Relaxed structures from a DFT study of Ru on Ag's site at the intrinsic stacking fault on (111) in Ag (Fm-3m)

They can include metastable forms and reference structures, such as a clean host or a free molecule. Learned potentials proposed many of the starting structures, and made any amorphous part.

A guest at one site (Ag131Ru, net moment 1.5 μB), relaxed in r2SCAN with forces of up to 0.11 eV/Å left:
132
Lattice="8.7081 -5.0276 0 0 10.0552 0 0 0 26.0866" pbc="T T T"
Ag 5.806 -3.352 2.365
Ag 1.451 -0.838 2.368
Ag 4.353 -0.837 2.366
Ag 7.257 -0.838 2.365
Ag 0 1.676 2.368
Ag 2.903 1.676 2.368
Ag 5.805 1.675 2.365
Ag 1.451 4.188 2.366
Ag 4.353 4.19 2.365
Ag 7.258 4.19 2.366
Ag 0 6.704 2.365
Ag 2.903 6.704 2.365
Ag 2.904 -1.677 4.739
Ag 5.806 -1.676 4.736
Ag 1.451 0.838 4.74
Ag 4.356 0.837 4.739
Ag 7.257 0.838 4.738
Ag 0 3.353 4.739
Ag 2.903 3.353 4.739
Ag 5.804 3.351 4.736
Ag 8.707 3.351 4.739
Ag 1.451 5.867 4.736
Ag 4.354 5.866 4.738
Ag 7.255 5.865 4.739
Ag 4.356 -2.514 7.109
Ag 7.262 -2.517 7.114
Ag 2.904 -0.001 7.109
Ag 5.806 -0.002 7.109
Ag 1.451 2.516 7.109
Ag 4.349 2.511 7.114
Ag 7.255 2.514 7.109
Ag 0.001 5.029 7.109
Ag 2.902 5.029 7.109
Ag 5.804 5.026 7.109
Ag 8.707 5.027 7.109
Ag 1.451 7.547 7.114
Ag 5.81 -3.354 9.48
Ag 1.451 -0.821 9.49
Ag 4.359 -0.841 9.475
Ag 7.261 -0.84 9.48
Ag 0.015 1.667 9.49
Ag 2.888 1.667 9.49
Ag 5.801 1.673 9.48
Ag 1.451 4.195 9.475
Ag 4.349 4.187 9.48
Ag 7.252 4.187 9.475
Ag 0 6.709 9.48
Ag 2.903 6.709 9.48
Ag 7.286 -4.188 11.846
Ag 2.887 -1.651 11.846
Ag 5.801 -1.673 11.846
Ag 4.325 0.839 11.846
Ag 7.257 0.838 11.847
Ag 0.013 3.326 11.846
Ag 2.889 3.326 11.846
Ag 5.81 3.354 11.846
Ag 1.451 5.86 11.846
Ag 4.354 5.866 11.847
Ag 0.016 8.404 11.846
Ru 1.451 0.838 11.853
Ag 5.809 -3.354 14.219
Ag 1.451 -0.82 14.206
Ag 4.359 -0.841 14.221
Ag 7.261 -0.84 14.219
Ag 0.016 1.667 14.206
Ag 2.887 1.667 14.206
Ag 5.801 1.674 14.219
Ag 1.451 4.195 14.221
Ag 4.35 4.187 14.219
Ag 7.252 4.187 14.221
Ag 0 6.708 14.219
Ag 2.903 6.708 14.219
Ag 7.258 -4.186 16.592
Ag 5.802 -1.674 16.59
Ag 8.706 -1.679 16.592
Ag 1.451 0.838 16.596
Ag 4.352 0.842 16.592
Ag 7.257 0.838 16.59
Ag 2.905 3.348 16.592
Ag 5.808 3.353 16.59
Ag 1.451 5.862 16.59
Ag 4.354 5.866 16.59
Ag 0.004 8.379 16.592
Ag 2.899 8.379 16.592
Ag 4.355 -2.514 18.962
Ag 7.255 -2.513 18.966
Ag -0.001 0 18.963
Ag 2.903 0 18.963
Ag 5.807 -0.001 18.962
Ag 1.451 2.514 18.963
Ag 4.356 2.515 18.966
Ag 7.255 2.513 18.962
Ag 0 5.029 18.962
Ag 2.903 5.029 18.962
Ag 5.804 5.027 18.962
Ag 1.451 7.539 18.966
Ag 1.451 -0.838 21.336
Ag 4.354 -0.838 21.334
Ag 7.258 -0.837 21.337
Ag 0 1.676 21.336
Ag 2.903 1.676 21.336
Ag 5.805 1.674 21.337
Ag 8.707 1.677 21.337
Ag 1.451 4.189 21.334
Ag 4.353 4.19 21.337
Ag 7.257 4.19 21.334
Ag 2.904 6.704 21.337
Ag 5.806 6.702 21.337
Ag 7.257 -4.19 23.709
Ag 2.903 -1.675 23.709
Ag 5.806 -1.676 23.706
Ag 1.451 0.838 23.707
Ag 4.353 0.837 23.709
Ag 7.257 0.838 23.71
Ag 0.001 3.352 23.709
Ag 2.902 3.352 23.709
Ag 5.805 3.351 23.706
Ag 1.451 5.866 23.706
Ag 4.354 5.866 23.71
Ag 0 8.38 23.709
Ag 4.355 -2.513 26.08
Ag 7.258 -2.514 26.08
Ag 0.001 0.001 26.081
Ag 2.902 0.001 26.081
Ag 5.805 -0.001 26.08
Ag 1.451 2.513 26.081
Ag 4.353 2.513 26.08
Ag 7.256 2.514 26.08
Ag 0.001 5.028 26.08
Ag 2.902 5.028 26.08
Ag 5.805 5.027 26.08
Ag 1.451 7.542 26.08

A guest at one site (Ag131Ru, net moment 1.6 μB), relaxed in r2SCAN:
132
Lattice="8.7081 -5.0276 0 0 10.0552 0 0 0 26.0866" pbc="T T T"
Ag 2.903 0.001 -0.001
Ag 1.452 2.514 -0.001
Ag 4.354 2.514 -0.001
Ag 5.805 -3.352 2.366
Ag 1.451 -0.838 2.37
Ag 4.354 -0.838 2.37
Ag 7.258 -0.839 2.366
Ag 0 1.676 2.37
Ag 2.903 1.676 2.373
Ag 5.806 1.676 2.37
Ag 1.451 4.19 2.37
Ag 4.354 4.19 2.37
Ag 7.255 4.189 2.366
Ag 0 6.703 2.366
Ag 2.903 6.705 2.366
Ag 2.903 -1.67 4.745
Ag 5.808 -1.676 4.737
Ag 1.45 0.837 4.743
Ag 4.356 0.837 4.743
Ag 7.258 0.836 4.737
Ag 0.005 3.349 4.745
Ag 5.8 3.349 4.745
Ag 2.903 3.353 4.743
Ag 8.706 3.351 4.737
Ag 1.452 5.868 4.737
Ag 4.353 5.868 4.737
Ag 7.255 5.864 4.737
Ag 4.356 -2.51 7.107
Ag 7.259 -2.517 7.107
Ag 2.903 0.014 7.125
Ag 5.811 -0.003 7.106
Ag 1.463 2.507 7.125
Ag 4.342 2.507 7.125
Ag 7.254 2.511 7.107
Ag 0.004 5.027 7.107
Ag 2.903 5.034 7.106
Ag 5.801 5.027 7.107
Ag 8.703 5.025 7.106
Ag 1.45 7.545 7.107
Ag 5.805 -3.352 9.473
Ag 1.463 -0.818 9.473
Ag 4.343 -0.818 9.473
Ag 7.257 -0.838 9.472
Ag 0.023 1.676 9.473
Ru 2.903 1.676 9.47
Ag 5.782 1.676 9.473
Ag 1.463 4.17 9.473
Ag 4.342 4.17 9.473
Ag 7.257 4.19 9.472
Ag 0 6.703 9.473
Ag 2.903 6.703 9.472
Ag 7.26 -4.187 11.842
Ag 5.801 -1.674 11.842
Ag 8.702 -1.672 11.843
Ag 1.465 0.846 11.824
Ag 4.34 0.846 11.824
Ag 7.253 0.841 11.842
Ag 2.903 3.336 11.824
Ag 5.811 3.355 11.843
Ag 1.451 5.861 11.842
Ag 4.355 5.861 11.842
Ag 0.004 8.381 11.842
Ag 2.903 8.372 11.843
Ag 5.805 -3.352 14.218
Ag 1.45 -0.835 14.217
Ag 4.356 -0.835 14.217
Ag 7.258 -0.839 14.217
Ag 0.002 1.673 14.217
Ag 2.903 1.676 14.218
Ag 5.804 1.673 14.217
Ag 1.455 4.19 14.217
Ag 4.351 4.19 14.217
Ag 7.256 4.189 14.217
Ag 0 6.703 14.218
Ag 2.903 6.705 14.217
Ag 5.807 -1.676 16.595
Ag 8.707 -1.675 16.592
Ag 1.452 0.838 16.593
Ag 4.354 0.838 16.593
Ag 7.258 0.837 16.595
Ag 2.903 3.351 16.593
Ag 5.807 3.352 16.592
Ag 8.707 3.351 16.595
Ag 1.452 5.867 16.595
Ag 4.354 5.867 16.595
Ag 7.256 5.865 16.595
Ag 2.903 8.378 16.592
Ag 4.355 -2.513 18.967
Ag 7.257 -2.515 18.967
Ag 0.001 0 18.965
Ag 2.903 0 18.964
Ag 5.805 0 18.965
Ag 1.451 2.514 18.964
Ag 4.354 2.514 18.964
Ag 7.256 2.513 18.967
Ag 0.001 5.028 18.967
Ag 2.903 5.027 18.965
Ag 5.804 5.028 18.967
Ag 1.451 7.542 18.967
Ag 5.805 -3.352 21.341
Ag 1.452 -0.837 21.339
Ag 4.354 -0.837 21.339
Ag 7.257 -0.838 21.337
Ag 0.001 1.676 21.339
Ag 2.903 1.676 21.337
Ag 5.805 1.676 21.339
Ag 1.452 4.189 21.339
Ag 4.354 4.189 21.339
Ag 7.257 4.19 21.337
Ag 0 6.703 21.341
Ag 2.903 6.703 21.337
Ag 7.258 -4.191 23.71
Ag 2.903 -1.675 23.711
Ag 5.806 -1.675 23.71
Ag 1.452 0.839 23.711
Ag 4.353 0.839 23.711
Ag 7.256 0.837 23.71
Ag 0 3.351 23.711
Ag 2.903 3.351 23.711
Ag 5.805 3.351 23.711
Ag 1.452 5.865 23.71
Ag 4.353 5.865 23.71
Ag 0 8.38 23.71
Ag 4.355 -2.513 26.081
Ag 7.257 -2.515 26.081
Ag 0.001 0 26.083
Ag 5.805 0 26.083
Ag 7.256 2.513 26.081
Ag 0.001 5.028 26.081
Ag 2.903 5.027 26.083
Ag 5.804 5.028 26.081
Ag 1.451 7.542 26.081

A guest at one site (Ag131Ru, net moment 1.6 μB), relaxed in r2SCAN:
132
Lattice="8.7081 -5.0276 0 0 10.0552 0 0 0 26.0866" pbc="T T T"
Ag 7.257 -2.513 0
Ag 0 0 0.003
Ag 2.903 0 0
Ag 1.451 2.514 0
Ag 7.256 2.514 0
Ag 5.805 5.027 0
Ag 1.452 7.541 0
Ag 5.811 -3.355 2.376
Ag 1.453 -0.839 2.374
Ag 4.356 -0.84 2.367
Ag 7.258 -0.836 2.367
Ag 0 1.678 2.374
Ag 2.897 1.673 2.376
Ag 5.803 1.675 2.367
Ag 1.451 4.192 2.367
Ag 4.352 4.188 2.367
Ag 7.255 4.189 2.374
Ag 0 6.71 2.376
Ag 2.905 6.703 2.367
Ag 2.908 -1.679 4.736
Ag 5.809 -1.676 4.737
Ag 4.352 0.835 4.737
Ag 7.255 0.842 4.737
Ag 5.8 3.349 4.736
Ag 0 3.358 4.736
Ag 2.899 3.351 4.737
Ag 1.453 5.869 4.737
Ag 4.357 5.862 4.737
Ag 7.269 -4.197 4.756
Ag 1.439 0.831 4.756
Ag 0 8.393 4.756
Ag 4.354 -2.514 7.103
Ag 7.268 -2.533 7.103
Ru 0 0 7.103
Ag 2.88 0 7.103
Ag 5.805 0 7.103
Ag 1.44 2.494 7.103
Ag 4.354 2.514 7.103
Ag 7.268 2.533 7.103
Ag 0 5.028 7.103
Ag 2.903 5.028 7.103
Ag 5.828 5.028 7.103
Ag 1.44 7.561 7.103
Ag 1.439 -0.831 9.449
Ag 0 1.662 9.449
Ag 7.269 4.197 9.449
Ag 5.8 -3.349 9.469
Ag 4.352 -0.835 9.468
Ag 7.255 -0.842 9.468
Ag 2.908 1.679 9.469
Ag 5.809 1.676 9.468
Ag 1.453 4.186 9.468
Ag 4.357 4.193 9.468
Ag 0 6.697 9.469
Ag 2.899 6.704 9.468
Ag 7.255 -4.189 11.836
Ag 2.898 -1.673 11.833
Ag 5.803 -1.676 11.842
Ag 1.453 0.839 11.836
Ag 4.355 0.84 11.842
Ag 7.258 0.836 11.842
Ag 0 3.346 11.833
Ag 2.905 3.352 11.842
Ag 5.81 3.355 11.833
Ag 1.45 5.864 11.842
Ag 4.353 5.867 11.842
Ag 0 8.378 11.836
Ag 5.804 -3.351 14.222
Ag 1.451 -0.838 14.216
Ag 4.354 -0.839 14.22
Ag 7.258 -0.837 14.22
Ag 0 1.675 14.216
Ag 2.904 1.677 14.222
Ag 5.804 1.676 14.22
Ag 1.451 4.191 14.22
Ag 4.354 4.189 14.22
Ag 7.257 4.19 14.216
Ag 0 6.702 14.222
Ag 2.904 6.704 14.22
Ag 7.257 -4.19 16.593
Ag 2.902 -1.675 16.594
Ag 5.807 -1.675 16.597
Ag 1.451 0.838 16.593
Ag 4.354 0.837 16.597
Ag 7.256 0.839 16.597
Ag 0 3.35 16.594
Ag 2.901 3.352 16.597
Ag 5.807 3.352 16.594
Ag 1.452 5.866 16.597
Ag 4.354 5.864 16.597
Ag 0 8.38 16.593
Ag 4.354 -2.514 18.966
Ag 7.257 -2.515 18.968
Ag 0 0 18.966
Ag 2.902 0 18.968
Ag 5.805 0 18.971
Ag 1.451 2.513 18.968
Ag 4.354 2.514 18.966
Ag 7.257 2.515 18.968
Ag 0 5.027 18.966
Ag 2.903 5.028 18.971
Ag 5.806 5.028 18.968
Ag 1.451 7.542 18.968
Ag 5.806 -3.352 21.341
Ag 1.45 -0.837 21.341
Ag 4.353 -0.839 21.34
Ag 7.258 -0.838 21.34
Ag 0 1.675 21.341
Ag 2.902 1.676 21.341
Ag 5.805 1.677 21.34
Ag 1.45 4.189 21.34
Ag 4.355 4.189 21.34
Ag 7.258 4.19 21.341
Ag 0 6.704 21.341
Ag 2.903 6.705 21.34
Ag 7.257 -4.19 23.715
Ag 2.902 -1.676 23.714
Ag 5.807 -1.676 23.711
Ag 1.451 0.838 23.715
Ag 4.353 0.837 23.711
Ag 7.256 0.839 23.711
Ag 0 3.351 23.714
Ag 2.901 3.352 23.711
Ag 5.806 3.352 23.714
Ag 1.452 5.867 23.711
Ag 4.355 5.864 23.711
Ag 0 8.38 23.715
Ag 4.356 -2.515 26.083
Ag 5.805 0 26.083
Ag 4.352 2.513 26.083
Ag 0 5.03 26.083
Ag 2.903 5.028 26.083

A guest at one site (Ag131Ru, net moment 1.6 μB), relaxed in r2SCAN:
132
Lattice="8.7081 -5.0276 0 0 10.0552 0 0 0 26.0866" pbc="T T T"
Ag 4.356 -2.51 -0.002
Ag 7.259 -2.517 -0.002
Ag 2.903 0.014 0.017
Ag 1.464 2.507 0.017
Ag 4.342 2.507 0.017
Ag 7.254 2.51 -0.002
Ag 0.004 5.027 -0.002
Ag 5.801 5.027 -0.002
Ag 1.45 7.545 -0.002
Ag 5.805 -3.352 2.363
Ag 1.463 -0.818 2.363
Ag 4.343 -0.818 2.363
Ag 7.257 -0.838 2.363
Ag 0.023 1.676 2.363
Ru 2.903 1.676 2.363
Ag 5.783 1.676 2.363
Ag 1.463 4.17 2.363
Ag 4.343 4.17 2.363
Ag 7.257 4.19 2.363
Ag 0 6.703 2.363
Ag 2.903 6.704 2.363
Ag 7.259 -4.186 4.728
Ag 5.801 -1.675 4.728
Ag 8.703 -1.673 4.729
Ag 1.464 0.845 4.709
Ag 4.342 0.845 4.709
Ag 7.254 0.841 4.728
Ag 2.903 3.338 4.709
Ag 5.811 3.355 4.729
Ag 1.45 5.862 4.728
Ag 4.356 5.862 4.728
Ag 0.004 8.38 4.728
Ag 2.903 8.373 4.729
Ag 7.255 -2.512 7.098
Ag 0.005 0.003 7.09
Ag 2.903 -0.002 7.092
Ag 5.8 0.003 7.09
Ag 8.706 0 7.098
Ag 1.45 2.515 7.092
Ag 4.356 2.515 7.092
Ag 7.258 2.516 7.098
Ag 2.903 5.022 7.09
Ag 5.808 5.028 7.098
Ag 1.452 7.539 7.098
Ag 4.353 7.539 7.098
Ag 5.805 -3.352 9.469
Ag 1.451 -0.838 9.465
Ag 4.354 -0.838 9.465
Ag 7.255 -0.837 9.469
Ag 0 1.676 9.465
Ag 2.903 1.676 9.462
Ag 5.806 1.676 9.465
Ag 1.451 4.19 9.465
Ag 4.354 4.19 9.465
Ag 7.259 4.191 9.469
Ag 0 6.703 9.469
Ag 2.903 6.701 9.469
Ag 7.257 -4.189 11.844
Ag 2.903 -1.675 11.842
Ag 5.804 -1.676 11.844
Ag 1.452 0.838 11.841
Ag 4.353 0.838 11.841
Ag 7.256 0.839 11.844
Ag 0.001 3.351 11.842
Ag 2.903 3.351 11.841
Ag 5.805 3.351 11.842
Ag 1.451 5.865 11.844
Ag 4.355 5.865 11.844
Ag 0.001 8.379 11.844
Ag 5.805 -3.352 14.227
Ag 1.452 -0.837 14.224
Ag 4.354 -0.837 14.224
Ag 7.257 -0.838 14.223
Ag 0.001 1.676 14.224
Ag 2.903 1.676 14.223
Ag 5.804 1.676 14.224
Ag 1.452 4.189 14.224
Ag 4.354 4.189 14.224
Ag 7.257 4.19 14.223
Ag 0 6.703 14.227
Ag 2.903 6.704 14.223
Ag 7.258 -4.191 16.6
Ag 2.903 -1.675 16.601
Ag 5.806 -1.675 16.6
Ag 1.452 0.838 16.601
Ag 4.353 0.838 16.601
Ag 7.256 0.837 16.6
Ag 0.001 3.351 16.601
Ag 2.903 3.351 16.601
Ag 5.805 3.351 16.601
Ag 1.453 5.865 16.6
Ag 4.353 5.865 16.6
Ag 0 8.38 16.6
Ag 4.355 -2.513 18.971
Ag 7.257 -2.515 18.971
Ag 0.001 0 18.974
Ag 2.903 0.001 18.975
Ag 5.805 0 18.974
Ag 1.452 2.513 18.975
Ag 4.353 2.513 18.975
Ag 7.256 2.513 18.971
Ag 0.001 5.028 18.971
Ag 2.903 5.027 18.974
Ag 5.804 5.028 18.971
Ag 1.451 7.543 18.971
Ag 5.805 -3.352 21.343
Ag 1.451 -0.838 21.347
Ag 4.354 -0.838 21.347
Ag 7.259 -0.839 21.343
Ag 0 1.676 21.347
Ag 5.806 1.676 21.347
Ag 1.451 4.19 21.347
Ag 4.354 4.19 21.347
Ag 7.255 4.189 21.343
Ag 0 6.703 21.343
Ag 2.903 6.706 21.343
Ag 2.903 1.676 21.35
Ag 2.903 -1.67 23.722
Ag 5.808 -1.676 23.713
Ag 1.45 0.837 23.72
Ag 4.356 0.837 23.72
Ag 7.258 0.836 23.713
Ag 0.005 3.349 23.722
Ag 5.8 3.349 23.722
Ag 2.903 3.353 23.72
Ag 8.706 3.351 23.713
Ag 1.452 5.868 23.713
Ag 4.353 5.868 23.713
Ag 7.255 5.864 23.713
Ag 5.811 -0.003 26.083
Ag 2.903 5.034 26.083
Ag 8.703 5.024 26.083

A guest at one site (Ag131Ru, net moment 1.6 μB), relaxed in r2SCAN:
132
Lattice="8.7081 -5.0276 0 0 10.0552 0 0 0 26.0866" pbc="T T T"
Ag 1.439 -0.831 2.339
Ag 0 1.662 2.339
Ag 7.269 4.197 2.339
Ag 5.8 -3.349 2.359
Ag 4.352 -0.835 2.358
Ag 7.255 -0.842 2.358
Ag 2.908 1.679 2.359
Ag 5.81 1.676 2.358
Ag 1.453 4.186 2.358
Ag 4.357 4.193 2.358
Ag 0 6.697 2.359
Ag 2.899 6.704 2.358
Ag 7.255 -4.189 4.722
Ag 2.897 -1.673 4.72
Ag 5.803 -1.675 4.728
Ag 1.453 0.839 4.722
Ag 4.356 0.84 4.728
Ag 7.258 0.836 4.728
Ag 0 3.346 4.72
Ag 2.905 3.352 4.728
Ag 5.811 3.355 4.72
Ag 1.451 5.863 4.728
Ag 4.352 5.867 4.728
Ag 0 8.378 4.722
Ag 4.352 -2.513 7.099
Ag 7.256 -2.514 7.095
Ag 0 0 7.092
Ag 2.903 0 7.095
Ag 5.805 0 7.099
Ag 1.452 2.514 7.095
Ag 4.356 2.515 7.099
Ag 7.257 2.513 7.095
Ag 0 5.026 7.099
Ag 2.903 5.028 7.099
Ag 5.805 5.028 7.095
Ag 1.451 7.541 7.095
Ag 5.806 -3.352 9.469
Ag 1.451 -0.838 9.467
Ag 4.354 -0.837 9.47
Ag 7.256 -0.839 9.47
Ag 0 1.675 9.467
Ag 2.902 1.675 9.469
Ag 5.807 1.676 9.47
Ag 1.452 4.189 9.47
Ag 4.354 4.191 9.47
Ag 7.257 4.19 9.467
Ag 0 6.704 9.469
Ag 2.901 6.703 9.47
Ag 7.257 -4.19 11.846
Ag 2.902 -1.675 11.844
Ag 5.805 -1.677 11.846
Ag 1.451 0.838 11.846
Ag 4.353 0.839 11.846
Ag 7.258 0.838 11.846
Ag 0 3.351 11.844
Ag 2.903 3.351 11.846
Ag 5.806 3.352 11.844
Ag 1.45 5.866 11.846
Ag 4.355 5.866 11.846
Ag 0 8.38 11.846
Ag 5.806 -3.352 14.228
Ag 1.451 -0.838 14.226
Ag 4.353 -0.839 14.226
Ag 7.258 -0.838 14.226
Ag 0 1.675 14.226
Ag 2.902 1.675 14.228
Ag 5.805 1.677 14.226
Ag 1.45 4.189 14.226
Ag 4.355 4.189 14.226
Ag 7.257 4.19 14.226
Ag 0 6.704 14.228
Ag 2.903 6.704 14.226
Ag 7.257 -4.19 16.605
Ag 2.902 -1.675 16.603
Ag 5.807 -1.676 16.602
Ag 1.451 0.838 16.605
Ag 4.354 0.837 16.602
Ag 7.256 0.839 16.602
Ag 0 3.351 16.603
Ag 2.901 3.352 16.602
Ag 5.806 3.352 16.603
Ag 1.452 5.867 16.602
Ag 4.354 5.864 16.602
Ag 0 8.38 16.605
Ag 4.356 -2.515 18.973
Ag 7.257 -2.513 18.977
Ag 0 0 18.98
Ag 2.903 0 18.977
Ag 5.805 0 18.973
Ag 1.451 2.514 18.977
Ag 4.352 2.513 18.973
Ag 7.256 2.514 18.977
Ag 0 5.03 18.973
Ag 2.903 5.028 18.973
Ag 5.805 5.027 18.977
Ag 1.452 7.541 18.977
Ag 4.356 -0.84 21.344
Ag 7.258 -0.836 21.344
Ag 5.803 1.675 21.344
Ag 1.451 4.192 21.344
Ag 4.352 4.188 21.344
Ag 2.905 6.703 21.344
Ag 5.811 -3.355 21.352
Ag 1.453 -0.839 21.35
Ag 0 1.678 21.35
Ag 2.897 1.673 21.352
Ag 7.255 4.189 21.35
Ag 0 6.71 21.352
Ag 7.269 -4.197 23.733
Ag 2.908 -1.679 23.712
Ag 5.81 -1.676 23.714
Ag 1.439 0.831 23.733
Ag 4.352 0.835 23.714
Ag 7.255 0.842 23.714
Ag 5.8 3.349 23.712
Ag 0 3.358 23.712
Ag 2.899 3.351 23.714
Ag 1.453 5.869 23.714
Ag 4.357 5.862 23.714
Ag 0 8.394 23.733
Ag 4.354 -2.514 26.079
Ag 7.268 -2.533 26.079
Ru 0 0 26.079
Ag 2.88 0 26.079
Ag 5.805 0 26.079
Ag 1.44 2.494 26.079
Ag 4.354 2.514 26.079
Ag 7.268 2.533 26.079
Ag 0 5.028 26.079
Ag 2.903 5.028 26.079
Ag 5.828 5.028 26.079
Ag 1.44 7.561 26.079
